Relaxed structures from a DFT study of interstitial H near the interface of Si4O5N2 on Si(001)

They can include metastable forms and reference structures, such as a clean host or a free molecule. Learned potentials proposed many of the starting structures, and made any amorphous part.

A periodic cell (H7N22O54Si154, net moment 1 μB), relaxed in r2SCAN:
237
Lattice="11.5491 0 0 0 11.5491 0 -0.5436 -0.5228 28.8671" pbc="T T T"
O 10.906 7.291 0.162
O 0.389 11.342 0.292
O 3.297 11.318 0.319
Si 10.294 11.411 0.491
Si 2.191 3.554 0.65
Si 9.292 3.839 0.565
O 5.144 6.019 0.588
Si 4.565 7.53 0.648
Si 4.94 11.248 0.621
Si 5.192 3.279 0.822
Si 9.46 7.442 1.002
Si 2.265 7.582 1.009
Si 1.838 11.345 1.113
Si 9.55 1.779 1.799
O 5.546 8.066 1.835
Si 5.464 5.231 2.033
Si 1.784 5.52 2.017
Si 9.543 9.575 1.954
Si 5.477 1.451 2.13
Si 1.826 1.821 2.224
Si 9.369 5.509 2.224
Si 5.526 9.658 2.283
Si 1.808 9.416 2.373
Si 7.576 1.71 3.253
Si 11.338 1.845 3.399
Si 11.393 5.548 3.422
Si 7.381 5.596 3.413
Si 7.608 9.645 3.385
Si 3.639 5.552 3.5
Si 11.328 9.447 3.507
Si 3.685 1.716 3.622
Si 3.678 9.559 3.734
Si 7.487 3.636 4.725
Si 7.488 7.602 4.699
Si 7.574 -0.073 4.813
Si 11.357 3.686 4.846
Si 11.342 7.49 4.805
Si 11.353 11.438 4.779
Si 3.685 3.676 4.908
Si 3.686 7.505 4.867
Si 3.631 11.441 5.046
Si 9.395 7.528 6.133
Si 9.467 -0.108 6.19
Si 1.723 3.654 6.217
Si 5.634 3.654 6.203
Si 9.399 3.696 6.16
Si 1.721 7.521 6.177
Si 5.629 7.546 6.176
Si 5.648 11.419 6.214
Si 1.658 11.421 6.251
Si 1.704 5.6 7.545
Si 5.633 5.608 7.531
Si 9.394 5.628 7.54
Si 1.702 9.459 7.532
Si 5.609 9.473 7.54
Si 9.438 9.476 7.506
Si 1.717 1.765 7.614
Si 5.619 1.756 7.591
Si 9.446 1.791 7.571
Si 3.676 1.718 8.923
Si 7.528 1.767 8.945
Si 3.662 5.559 8.852
Si 7.503 5.639 8.95
Si 11.331 5.625 8.921
Si 3.646 9.465 8.865
Si 7.529 9.508 8.901
Si 11.35 9.482 8.903
Si 11.357 1.775 8.959
Si 3.623 7.517 10.191
Si -0.172 -0.165 10.315
Si 7.528 -0.148 10.325
Si 3.668 3.649 10.251
Si -0.188 3.694 10.294
Si 7.507 3.693 10.278
Si 7.508 7.608 10.272
Si 11.354 7.582 10.268
Si 3.672 11.346 10.294
Si 1.76 3.651 11.634
Si 5.578 3.704 11.626
Si 9.424 3.656 11.62
Si 1.737 7.541 11.64
Si 9.442 7.626 11.636
Si 5.558 7.702 11.631
H 4.316 8.771 11.616
Si 1.772 -0.18 11.687
Si 5.581 -0.157 11.681
Si 9.461 -0.147 11.688
Si 9.461 5.629 12.843
Si 5.495 5.717 12.858
Si 5.565 1.775 13.023
Si 1.736 5.58 12.961
Si 1.747 1.75 13.06
Si 9.443 1.773 13.059
Si 1.837 9.45 13.069
Si 9.467 9.511 13.092
Si 5.69 9.559 13.178
Si 7.493 5.815 14.039
Si -0.23 5.447 14.251
Si 3.664 5.687 14.325
Si -0.182 1.713 14.444
Si 7.484 1.749 14.391
Si 3.674 1.82 14.442
Si -0.121 9.424 14.396
Si 3.739 9.468 14.535
Si 7.613 9.674 14.58
Si 7.322 3.89 15.283
Si -0.122 7.372 15.53
Si 7.534 7.574 15.606
Si -0.176 -0.234 15.814
Si 3.745 -0.091 15.826
Si -0.267 3.62 15.836
Si 3.608 3.816 15.756
Si 3.732 7.49 15.889
Si 7.648 0.028 16.092
Si 9.066 3.877 16.748
Si 5.621 4.461 16.806
Si 9.491 7.096 16.78
Si 1.682 6.89 16.939
Si 1.754 0.184 17.033
H 1.737 1.683 17.047
Si 5.781 6.814 16.956
Si 1.699 4.381 17.074
Si 5.59 -0.026 17.323
N 9.295 5.441 17.417
Si 9.692 -0.02 17.49
O 8.301 2.78 17.78
O 1.362 7.855 18.239
O 5.37 10.124 18.22
N 5.651 1.36 18.44
O 6.041 3.969 18.354
N 9.776 7.646 18.42
O 10.256 1.138 18.541
O 6.278 6.985 18.516
O 9.479 10.252 18.475
Si 6.903 2.615 18.614
O 1.979 3.718 18.559
Si 9.705 6.018 18.952
Si 1.847 -0.045 19.371
Si 9.387 8.948 19.428
O 11.137 5.453 19.463
N 3.563 -0.094 19.625
O 3.414 8.678 19.564
Si 4.43 9.948 19.56
Si 1.805 8.384 19.695
Si 4.542 1.331 19.803
Si 7.137 7.069 19.892
Si 10.875 1.335 20.047
N 1.052 1.496 19.966
Si 1.926 3.048 20.04
N 7.799 8.672 20.018
O 7.411 2.327 20.115
N 8.486 5.93 20.126
N 1.186 10 20.064
N 3.488 2.536 20.582
O 1.357 7.111 20.688
O 7.559 -0.296 20.812
Si 0.446 5.71 20.824
O 10.37 9.035 20.771
O 5.411 9.71 20.822
O 10.604 0.006 20.919
O 10.152 2.517 20.899
H 6.145 6.84 20.942
O 1.327 4.304 20.983
Si 7.016 9.75 21.076
Si 7.052 1.191 21.241
Si -0.105 10.204 21.189
N 5.372 1.168 21.355
Si 9.012 5.652 21.733
N 10.746 5.874 22.032
H 2.904 0.531 22.096
Si 3.883 1.621 22.084
O 8.62 4.163 22.229
Si 9.256 2.682 22.266
O 8.004 1.657 22.462
O 8.097 6.701 22.561
O 7.317 9.277 22.61
O 0.535 10.38 22.679
Si 7.227 7.822 23.322
O 5.638 7.434 23.367
O 10.182 2.458 23.562
O 3.949 2.056 23.656
H 1.24 4.718 23.742
Si 10.956 6.165 23.721
O 10.799 7.75 24.073
Si 1.005 10.898 24.169
H 7.069 4.384 24.332
N 0.857 5.463 24.31
O 3.222 8.095 24.335
O 2.514 -0.062 24.371
O 9.643 5.538 24.461
O 0.054 0.564 24.636
Si 4.702 7.516 24.686
Si 3.579 1.045 24.919
Si 10.483 1.678 24.941
N 7.831 7.752 24.924
N 0.874 9.492 25.131
N 7.104 4.954 25.166
Si 8.379 6.088 25.318
Si 10.901 8.761 25.344
O 4.911 0.274 25.423
O 4.594 6.029 25.368
O 9.784 9.922 25.422
Si 2.192 8.507 25.542
O 9.2 0.93 25.591
N 5.373 8.62 25.822
O 10.99 2.796 25.979
Si 1.344 5.553 25.965
Si 7.054 8.834 26.038
N 7.267 10.556 26.021
O 3.023 1.954 26.137
Si 5.726 5.146 26.163
O 1.803 7.082 26.214
Si 8.894 11.023 26.233
O 2.473 4.475 26.395
Si 5.928 -0.079 26.655
O 10.871 7.922 26.721
O 2.955 9.384 26.654
N 5.092 3.674 26.791
N 8.863 6.157 26.944
Si 3.397 3.29 27.014
N 0 5.262 27.009
Si 4.448 9.102 27.173
O 6.487 1.3 27.302
Si -0.4 3.623 27.35
O 6.285 6.036 27.413
Si 10.452 6.516 27.425
O 7.447 8.383 27.556
O 9.223 11.015 27.825
Si 6.075 2.755 27.924
Si 7.618 6.796 27.947
N 5.096 10.539 27.881
O 0.72 2.833 28.193
O 4.367 7.887 28.219
O 9.889 3.603 28.329
O 7.429 3.45 28.469
H 1.202 7.306 28.522
N 3.186 2.986 28.729

A periodic cell (H7N22O54Si154, charge +1), relaxed in r2SCAN:
237
Lattice="11.5491 0 0 0 11.5491 0 -0.5436 -0.5228 28.8671" pbc="T T T"
O 10.917 7.291 0.161
O 0.405 11.348 0.291
O 3.313 11.325 0.321
Si 10.311 11.416 0.485
Si 2.2 3.557 0.646
Si 9.303 3.844 0.557
O 5.158 6.024 0.587
Si 4.58 7.534 0.646
Si 4.956 11.252 0.614
Si 5.201 3.281 0.815
Si 9.471 7.447 0.996
Si 2.278 7.587 1
Si 1.854 11.35 1.109
Si 9.573 1.788 1.793
O 5.552 8.067 1.844
Si 9.561 9.579 1.947
Si 5.479 5.233 2.027
Si 1.797 5.526 2.01
Si 5.494 1.456 2.126
Si 1.844 1.825 2.222
Si 9.385 5.514 2.218
Si 5.541 9.663 2.275
Si 1.825 9.42 2.366
Si 7.598 1.718 3.239
Si 11.36 1.858 3.397
Si 7.397 5.601 3.405
Si 11.409 5.557 3.415
Si 7.626 9.653 3.373
Si 3.654 5.558 3.492
Si 11.345 9.456 3.5
Si 3.703 1.722 3.618
Si 3.694 9.568 3.727
Si 7.513 3.64 4.71
Si 7.511 7.61 4.684
Si 7.597 -0.063 4.797
Si 11.386 3.701 4.846
Si 11.359 7.498 4.795
Si 11.368 11.448 4.769
Si 3.704 3.684 4.901
Si 3.706 7.513 4.855
Si 3.644 11.447 5.041
Si 9.423 3.695 6.148
Si 9.415 7.532 6.124
Si 1.669 -0.109 6.242
Si 5.671 -0.109 6.193
Si 9.485 -0.104 6.18
Si 1.751 3.678 6.224
Si 5.661 3.651 6.183
Si 1.741 7.533 6.164
Si 5.652 7.555 6.158
Si 5.694 5.609 7.501
Si 9.431 5.626 7.523
Si 1.702 9.47 7.513
Si 5.654 9.492 7.512
Si 9.453 9.479 7.495
Si 1.722 1.782 7.608
Si 5.63 1.765 7.587
Si 9.456 1.792 7.561
Si 1.746 5.632 7.557
Si 3.735 5.575 8.841
Si 3.667 9.564 8.805
Si 3.678 1.757 8.915
Si 7.539 1.759 8.936
Si 7.55 5.619 8.937
Si 11.362 5.616 8.918
Si 7.552 9.497 8.903
Si 11.362 9.502 8.899
Si 11.362 1.781 8.951
Si 3.989 7.603 10.009
Si 11.315 7.586 10.241
Si -0.184 -0.153 10.313
Si 3.664 -0.157 10.293
Si 7.526 -0.156 10.317
Si -0.185 3.692 10.295
Si 3.691 3.676 10.267
Si 7.523 3.678 10.272
Si 7.562 7.578 10.258
H 2.754 7.483 11.014
Si 9.43 3.642 11.622
Si 1.76 3.657 11.628
Si 5.603 3.682 11.63
Si 5.658 7.664 11.635
Si 1.753 -0.163 11.682
Si 5.57 -0.151 11.663
Si 9.45 -0.149 11.688
Si 9.447 7.605 11.652
Si 1.427 7.555 11.89
Si 5.516 5.688 12.849
Si 9.457 5.606 12.855
Si 5.559 1.762 13.026
Si 1.708 5.526 13.038
Si 1.742 1.76 13.067
Si 9.434 1.763 13.066
Si 1.773 9.52 13.144
Si 5.607 9.542 13.119
Si 9.43 9.505 13.086
Si 7.491 5.78 14.056
Si -0.268 5.418 14.301
Si 3.682 5.684 14.326
Si 7.473 1.727 14.394
Si 3.668 1.815 14.444
Si -0.195 9.434 14.443
Si -0.194 1.712 14.45
Si 7.542 9.632 14.534
Si 3.711 9.457 14.55
Si 7.314 3.861 15.299
Si -0.144 7.364 15.549
Si 7.513 7.553 15.604
Si -0.201 -0.22 15.838
Si 3.727 -0.095 15.831
Si 3.6 3.81 15.758
Si -0.285 3.596 15.875
Si 3.721 7.474 15.898
Si 7.609 -0.008 16.074
Si 9.048 3.857 16.77
Si 5.611 4.446 16.816
Si 9.468 7.085 16.796
Si 1.667 6.881 16.949
Si 1.739 0.173 17.045
H 1.726 1.672 17.042
Si 5.77 6.799 16.968
Si 1.691 4.37 17.085
Si 5.569 -0.042 17.332
N 9.273 5.428 17.424
Si 9.665 -0.034 17.502
O 8.281 2.754 17.787
O 1.352 7.853 18.238
O 5.349 10.105 18.217
N 5.637 1.343 18.444
O 6.026 3.953 18.359
N 9.761 7.633 18.428
O 10.228 1.123 18.549
O 6.272 6.972 18.521
O 9.458 10.23 18.47
Si 6.885 2.597 18.626
O 1.983 3.703 18.559
Si 9.692 6.003 18.963
Si 1.835 -0.057 19.383
Si 9.373 8.934 19.439
O 11.128 5.439 19.46
N 3.551 -0.109 19.626
O 3.403 8.662 19.566
Si 4.417 9.933 19.566
Si 1.794 8.374 19.702
Si 4.53 1.315 19.814
Si 7.126 7.055 19.905
N 1.036 1.485 19.961
Si 1.917 3.034 20.044
N 7.786 8.659 20.026
Si 10.858 1.324 20.054
O 7.392 2.318 20.125
N 8.474 5.915 20.134
N 1.173 9.989 20.067
N 3.477 2.522 20.584
O 1.347 7.097 20.684
O 7.548 -0.304 20.809
Si 0.436 5.697 20.825
O 10.36 9.025 20.776
O 5.402 9.698 20.824
O 10.591 -0.007 20.922
O 10.136 2.508 20.9
H 6.128 6.823 20.948
O 1.316 4.291 20.978
Si 7.006 9.742 21.083
Si -0.115 10.194 21.198
Si 7.041 1.18 21.252
N 5.36 1.152 21.361
Si 9.005 5.641 21.743
N 10.74 5.865 22.032
H 2.89 0.526 22.102
Si 3.872 1.613 22.092
O 8.61 4.154 22.237
Si 9.246 2.674 22.274
O 7.996 1.645 22.468
O 8.094 6.701 22.56
O 7.314 9.277 22.616
O 0.534 10.375 22.681
Si 7.227 7.82 23.327
O 5.64 7.431 23.369
O 10.182 2.452 23.561
O 3.944 2.055 23.659
H 1.23 4.703 23.749
Si 10.959 6.163 23.721
O 10.804 7.748 24.07
Si 1.01 10.895 24.172
H 7.073 4.381 24.336
N 0.862 5.463 24.306
O 3.227 8.1 24.337
O 2.52 -0.069 24.375
O 9.644 5.537 24.458
O 0.062 0.564 24.633
Si 4.705 7.518 24.688
Si 3.582 1.041 24.924
Si 10.492 1.677 24.941
N 7.837 7.751 24.926
N 0.879 9.49 25.133
N 7.107 4.955 25.167
Si 8.383 6.087 25.319
Si 10.906 8.759 25.342
O 4.92 0.277 25.421
O 4.597 6.033 25.375
O 9.791 9.922 25.421
Si 2.197 8.508 25.545
O 9.211 0.932 25.598
N 5.38 8.624 25.821
O 11.006 2.797 25.974
Si 1.351 5.553 25.961
Si 7.061 8.836 26.038
N 7.276 10.557 26.021
O 3.03 1.948 26.144
Si 5.731 5.15 26.163
O 1.81 7.081 26.214
Si 8.904 11.023 26.232
O 2.477 4.471 26.392
Si 5.939 -0.075 26.65
O 10.877 7.921 26.72
O 2.959 9.382 26.661
N 5.098 3.675 26.79
N 8.87 6.155 26.945
Si 3.404 3.29 27.01
N 0.009 5.262 27.009
Si 4.457 9.107 27.17
O 6.5 1.303 27.3
Si -0.39 3.623 27.344
O 6.292 6.037 27.416
Si 10.46 6.515 27.422
O 7.455 8.386 27.557
O 9.233 11.015 27.826
Si 6.084 2.757 27.918
Si 7.625 6.798 27.944
N 5.106 10.545 27.878
O 0.724 2.832 28.198
O 4.387 7.898 28.226
O 9.894 3.602 28.318
O 7.432 3.454 28.477
H 1.213 7.313 28.515
N 3.194 2.99 28.729

A periodic cell (H7N22O54Si154, charge -1), relaxed in r2SCAN:
237
Lattice="11.5491 0 0 0 11.5491 0 -0.5436 -0.5228 28.8671" pbc="T T T"
O 10.908 7.293 0.162
O 0.393 11.345 0.294
O 3.299 11.318 0.318
Si 10.298 11.415 0.499
Si 9.297 3.84 0.57
O 5.14 6.021 0.586
Si 4.566 7.533 0.649
Si 4.941 11.248 0.626
Si 2.193 3.556 0.656
Si 5.193 3.28 0.828
Si 9.464 7.447 1.006
Si 2.267 7.586 1.016
Si 1.842 11.347 1.119
Si 9.557 1.783 1.809
O 5.554 8.07 1.828
Si 5.465 5.236 2.035
Si 1.787 5.523 2.022
Si 9.547 9.578 1.962
Si 5.479 1.452 2.133
Si 1.832 1.822 2.231
Si 9.372 5.514 2.227
Si 5.529 9.659 2.287
Si 1.812 9.421 2.38
Si 7.578 1.712 3.259
Si 11.347 1.851 3.411
Si 7.382 5.604 3.413
Si 11.396 5.555 3.428
Si 7.609 9.648 3.392
Si 3.643 5.556 3.506
Si 11.332 9.451 3.517
Si 3.691 1.717 3.632
Si 3.684 9.56 3.741
Si 7.486 3.644 4.721
Si 7.489 7.605 4.708
Si 7.574 -0.072 4.821
Si 11.347 7.494 4.816
Si 11.356 11.442 4.789
Si 3.691 3.68 4.915
Si 11.368 3.697 4.856
Si 3.691 7.507 4.879
Si 3.635 11.441 5.056
Si 9.397 7.528 6.141
Si 9.467 -0.113 6.197
Si 1.734 3.675 6.233
Si 5.642 3.667 6.208
Si 9.397 3.695 6.151
Si 1.727 7.528 6.192
Si 5.633 7.552 6.192
Si 5.651 11.42 6.229
Si 1.66 11.428 6.26
Si 5.643 5.614 7.55
Si 9.403 5.617 7.534
Si 1.703 9.468 7.545
Si 9.432 9.473 7.519
Si 1.718 1.779 7.614
Si 5.62 1.769 7.592
Si 9.439 1.795 7.565
Si 1.738 5.617 7.577
Si 5.602 9.476 7.564
Si 3.679 1.747 8.919
Si 7.527 1.756 8.949
Si 11.348 1.781 8.948
Si 3.695 5.63 8.91
Si 11.338 5.618 8.914
Si 3.635 9.491 8.892
Si 7.525 9.486 8.923
Si 11.346 9.479 8.912
Si 7.524 5.629 8.954
Si 3.642 -0.163 10.293
Si 7.507 -0.16 10.336
Si 11.342 -0.149 10.305
Si -0.18 3.691 10.296
Si 3.68 3.674 10.255
Si 7.515 3.681 10.283
Si 3.643 7.582 10.263
Si 7.515 7.577 10.297
Si 11.341 7.563 10.263
Si 9.433 3.644 11.625
Si 1.77 3.651 11.641
Si 5.588 3.686 11.635
Si 1.708 7.503 11.621
Si 9.448 7.614 11.642
Si 5.559 7.664 11.618
Si 5.545 -0.166 11.674
Si 9.443 -0.168 11.693
Si 1.725 -0.124 11.656
H 3.453 9.438 11.96
Si 9.479 5.616 12.85
Si 5.534 5.698 12.853
Si 2.08 9.456 12.891
Si 5.561 1.756 13.021
Si 1.739 5.574 12.965
Si 1.729 1.759 13.063
Si 9.444 1.754 13.059
Si 5.606 9.523 13.128
Si 9.499 9.493 13.106
Si 7.512 5.774 14.051
Si -0.218 5.445 14.266
Si 3.686 5.685 14.314
Si -0.014 9.428 14.31
Si 7.481 1.722 14.386
Si 3.668 1.809 14.44
Si -0.188 1.699 14.456
Si 7.575 9.626 14.502
Si 3.749 9.462 14.599
Si 7.334 3.854 15.294
Si -0.11 7.4 15.507
Si 7.542 7.555 15.593
Si 3.611 3.811 15.747
Si -0.178 -0.278 15.79
Si 3.741 -0.089 15.85
Si -0.264 3.609 15.841
Si 3.741 7.474 15.907
Si 7.637 -0.023 16.057
Si 9.074 3.863 16.757
Si 5.627 4.441 16.804
Si 9.509 7.091 16.763
Si 5.794 6.791 16.948
Si 1.676 6.878 16.928
Si 1.735 0.186 17.026
H 1.707 1.684 17.058
Si 1.701 4.375 17.068
Si 5.595 -0.033 17.319
N 9.296 5.435 17.413
Si 9.701 -0.039 17.466
O 8.316 2.776 17.809
O 1.364 7.836 18.242
O 5.377 10.118 18.227
O 6.04 3.955 18.36
N 9.781 7.64 18.414
O 10.254 1.119 18.536
N 5.668 1.345 18.454
O 6.287 6.97 18.514
O 9.482 10.248 18.475
Si 6.91 2.608 18.623
O 1.986 3.717 18.561
Si 9.707 6.014 18.943
Si 1.848 -0.051 19.358
Si 9.393 8.941 19.418
O 11.136 5.446 19.466
N 3.564 -0.102 19.629
O 3.417 8.669 19.57
Si 4.432 9.941 19.558
Si 1.807 8.374 19.69
Si 4.548 1.319 19.802
Si 7.144 7.063 19.884
Si 10.873 1.324 20.037
N 1.051 1.49 19.966
Si 1.927 3.04 20.035
N 7.805 8.667 20.016
O 7.406 2.331 20.134
N 8.492 5.927 20.125
N 1.189 9.992 20.061
N 3.49 2.527 20.582
O 1.36 7.104 20.694
O 7.561 -0.301 20.819
Si 0.45 5.703 20.821
O 10.372 9.028 20.77
O 5.413 9.702 20.824
O 10.608 0 20.922
O 10.15 2.504 20.896
H 6.157 6.838 20.942
O 1.33 4.297 20.985
Si 7.019 9.743 21.07
Si 7.05 1.186 21.247
Si -0.101 10.196 21.181
N 5.37 1.156 21.364
Si 9.016 5.645 21.728
N 10.75 5.868 22.034
H 2.898 0.525 22.098
Si 3.879 1.613 22.08
O 8.626 4.157 22.231
Si 9.256 2.673 22.262
O 8.004 1.649 22.47
O 8.102 6.688 22.569
O 7.32 9.268 22.608
O 0.538 10.371 22.677
Si 7.231 7.815 23.318
O 5.642 7.426 23.37
O 10.184 2.453 23.561
O 3.944 2.053 23.654
H 1.263 4.74 23.733
Si 10.958 6.162 23.72
O 10.796 7.747 24.072
Si 1.007 10.892 24.164
H 7.072 4.387 24.332
N 0.86 5.464 24.312
O 3.225 8.09 24.337
O 2.515 -0.067 24.376
O 9.649 5.535 24.469
O 0.056 0.558 24.634
Si 4.706 7.513 24.688
Si 3.58 1.043 24.919
Si 10.487 1.675 24.939
N 7.833 7.751 24.924
N 0.876 9.486 25.129
N 7.108 4.953 25.169
Si 8.383 6.088 25.32
Si 10.903 8.758 25.343
O 4.914 0.274 25.423
O 4.599 6.027 25.373
O 9.787 9.92 25.43
Si 2.195 8.504 25.543
O 9.206 0.927 25.595
N 5.375 8.621 25.821
O 10.997 2.791 25.98
Si 1.347 5.551 25.967
Si 7.056 8.834 26.036
N 7.269 10.556 26.023
O 3.027 1.952 26.139
Si 5.731 5.144 26.167
O 1.81 7.079 26.219
Si 8.898 11.022 26.239
O 2.476 4.472 26.395
Si 5.929 -0.079 26.657
O 10.877 7.917 26.72
O 2.957 9.385 26.651
N 5.095 3.673 26.794
N 8.866 6.158 26.945
Si 3.4 3.288 27.018
N 0.002 5.259 27.009
Si 4.45 9.103 27.174
O 6.488 1.299 27.304
Si -0.397 3.619 27.351
O 6.291 6.035 27.416
Si 10.455 6.514 27.427
O 7.449 8.384 27.554
O 9.225 11.017 27.831
Si 6.076 2.754 27.932
N 5.097 10.538 27.882
Si 7.622 6.797 27.951
O 0.723 2.832 28.197
O 4.366 7.883 28.213
O 9.888 3.6 28.324
O 7.432 3.448 28.472
H 1.205 7.308 28.527
N 3.188 2.986 28.731

A periodic cell (H7N22O54Si154, charge -1), relaxed in r2SCAN:
237
Lattice="11.5491 0 0 0 11.5491 0 -0.5436 -0.5228 28.8671" pbc="T T T"
O 10.914 7.296 0.159
O 3.307 11.322 0.318
O 0.402 11.351 0.293
Si 10.307 11.417 0.502
Si 9.301 3.841 0.563
O 5.15 6.025 0.587
Si 4.949 11.254 0.629
Si 2.198 3.56 0.658
Si 4.573 7.536 0.651
Si 5.196 3.285 0.828
Si 9.471 7.45 1.007
Si 2.275 7.589 1.017
Si 1.85 11.352 1.12
Si 9.565 1.789 1.804
O 5.564 8.076 1.826
Si 5.473 5.239 2.037
Si 1.796 5.526 2.024
Si 9.556 9.581 1.964
Si 5.487 1.459 2.136
Si 1.841 1.827 2.232
Si 9.382 5.512 2.222
Si 5.538 9.664 2.288
Si 1.821 9.425 2.38
Si 7.59 1.724 3.257
Si 11.354 1.861 3.407
Si 7.394 5.602 3.412
Si 11.403 5.556 3.426
Si 7.618 9.652 3.394
Si 3.652 5.559 3.508
Si 11.342 9.454 3.518
Si 3.698 1.727 3.635
Si 3.692 9.564 3.741
Si 7.492 3.649 4.733
Si 7.5 7.603 4.704
Si 7.587 -0.059 4.814
Si 11.359 7.494 4.814
Si 11.364 11.452 4.782
Si 3.7 3.688 4.923
Si 11.384 3.702 4.859
Si 3.7 7.511 4.879
Si 3.644 11.447 5.053
Si 9.409 7.527 6.137
Si 5.665 -0.111 6.218
Si 9.479 -0.11 6.193
Si 1.746 3.697 6.247
Si 5.646 3.688 6.224
Si 9.414 3.695 6.152
Si 1.735 7.522 6.192
Si 5.647 7.543 6.185
Si 1.666 -0.107 6.252
Si 9.419 5.617 7.533
Si 1.709 9.474 7.519
Si 5.628 9.483 7.527
Si 9.448 9.473 7.514
Si 1.731 1.79 7.614
Si 5.618 1.778 7.595
Si 9.453 1.792 7.567
Si 1.781 5.632 7.606
Si 5.613 5.631 7.577
Si 3.659 9.544 8.819
Si 3.679 1.78 8.937
Si 7.534 1.759 8.939
Si 7.53 5.623 8.934
Si 11.358 5.621 8.912
Si 7.537 9.485 8.909
Si 11.364 9.476 8.907
Si 11.364 1.776 8.952
Si 3.7 5.769 8.998
Si 3.682 3.732 10.23
Si -0.177 -0.161 10.31
Si 3.657 -0.162 10.274
Si 7.521 -0.16 10.319
Si -0.173 3.692 10.291
Si 7.518 3.682 10.274
Si -0.189 7.565 10.268
Si 7.546 7.566 10.273
Si 3.653 7.882 10.461
H 3.588 9.248 11.447
Si 1.781 3.645 11.624
Si 9.436 3.642 11.614
Si 5.585 3.677 11.617
Si 5.641 7.641 11.633
Si 9.461 7.607 11.629
Si 1.761 -0.181 11.676
Si 5.56 -0.174 11.654
Si 9.454 -0.162 11.68
Si 1.685 7.517 11.686
Si 9.476 5.611 12.843
Si 5.543 5.675 12.849
Si 1.74 1.744 13.047
Si 5.563 1.747 13.003
Si 1.732 5.553 12.971
Si 9.442 1.756 13.053
Si 1.81 9.447 13.054
Si 5.626 9.515 13.109
Si 9.453 9.493 13.084
Si 7.514 5.765 14.052
Si -0.227 5.426 14.263
Si 3.687 5.667 14.301
Si -0.185 1.706 14.44
Si 7.476 1.72 14.378
Si 3.671 1.802 14.427
Si -0.139 9.425 14.398
Si 3.713 9.449 14.512
Si 7.556 9.629 14.52
Si 7.333 3.849 15.294
Si -0.13 7.364 15.526
Si 7.53 7.548 15.591
Si 3.61 3.799 15.741
Si -0.193 -0.24 15.813
Si 3.734 -0.113 15.811
Si -0.27 3.602 15.844
Si 3.73 7.471 15.867
Si 7.624 -0.017 16.062
Si 9.066 3.849 16.759
Si 5.62 4.439 16.799
Si 9.486 7.077 16.773
Si 5.777 6.792 16.942
Si 1.681 6.872 16.921
Si 1.745 0.173 17.02
H 1.733 1.671 17.052
Si 1.703 4.366 17.061
Si 5.578 -0.045 17.31
N 9.281 5.423 17.419
Si 9.677 -0.038 17.479
O 8.302 2.76 17.803
O 1.369 7.832 18.233
O 5.36 10.109 18.219
N 5.648 1.337 18.442
O 6.031 3.95 18.354
N 9.77 7.629 18.419
O 10.235 1.116 18.545
O 6.274 6.969 18.509
O 9.475 10.236 18.473
Si 6.894 2.598 18.616
O 1.982 3.711 18.556
Si 9.695 6.002 18.948
Si 1.839 -0.059 19.355
Si 9.384 8.932 19.422
O 11.125 5.433 19.465
N 3.554 -0.11 19.627
O 3.41 8.661 19.573
Si 4.423 9.934 19.557
Si 1.801 8.367 19.686
Si 4.536 1.312 19.799
Si 7.131 7.057 19.882
Si 10.864 1.319 20.042
N 1.042 1.484 19.958
Si 1.919 3.034 20.031
N 7.795 8.66 20.016
O 7.391 2.323 20.126
N 8.479 5.919 20.127
N 1.178 9.984 20.053
N 3.481 2.52 20.578
O 1.349 7.096 20.685
O 7.554 -0.305 20.812
Si 0.44 5.695 20.819
O 10.364 9.022 20.771
O 5.407 9.698 20.82
O 10.603 -0.007 20.924
O 10.142 2.499 20.9
H 6.142 6.831 20.938
O 1.321 4.289 20.981
Si 7.013 9.739 21.07
Si 7.04 1.18 21.244
Si -0.106 10.189 21.181
N 5.361 1.148 21.358
Si 9.007 5.642 21.731
N 10.742 5.864 22.032
H 2.888 0.524 22.097
Si 3.872 1.609 22.079
O 8.616 4.154 22.231
Si 9.247 2.67 22.265
O 7.994 1.646 22.466
O 8.095 6.69 22.566
O 7.317 9.27 22.606
O 0.543 10.366 22.672
Si 7.228 7.817 23.321
O 5.639 7.431 23.37
O 10.172 2.452 23.564
O 3.943 2.05 23.65
H 1.25 4.729 23.735
Si 10.955 6.163 23.718
O 10.796 7.75 24.066
Si 1.009 10.891 24.16
H 7.075 4.386 24.334
N 0.859 5.466 24.308
O 3.226 8.095 24.336
O 2.516 -0.067 24.375
O 9.645 5.538 24.465
O 0.055 0.558 24.62
Si 4.707 7.517 24.69
Si 3.581 1.043 24.919
Si 10.49 1.674 24.94
N 7.833 7.754 24.924
N 0.877 9.487 25.126
N 7.107 4.957 25.168
Si 8.382 6.09 25.322
Si 10.903 8.758 25.339
O 4.917 0.275 25.421
O 4.599 6.032 25.374
O 9.788 9.921 25.426
Si 2.196 8.506 25.544
O 9.213 0.929 25.603
N 5.376 8.626 25.822
O 11.014 2.79 25.973
Si 1.348 5.552 25.964
Si 7.057 8.837 26.038
N 7.273 10.559 26.023
O 3.03 1.954 26.137
Si 5.731 5.148 26.169
O 1.811 7.08 26.214
Si 8.902 11.021 26.243
O 2.476 4.472 26.389
Si 5.932 -0.076 26.657
O 10.88 7.916 26.714
O 2.958 9.387 26.652
N 5.096 3.676 26.792
N 8.867 6.161 26.945
Si 3.402 3.291 27.018
N 0.003 5.26 27.005
Si 4.451 9.107 27.176
O 6.49 1.304 27.299
Si -0.392 3.619 27.347
O 6.293 6.041 27.414
Si 10.457 6.514 27.425
O 7.452 8.387 27.554
O 9.231 11.009 27.832
Si 6.077 2.758 27.931
N 5.1 10.543 27.881
Si 7.625 6.801 27.954
O 0.726 2.837 28.199
O 4.369 7.887 28.213
O 9.885 3.595 28.307
O 7.433 3.454 28.471
H 1.213 7.309 28.528
N 3.191 2.991 28.729
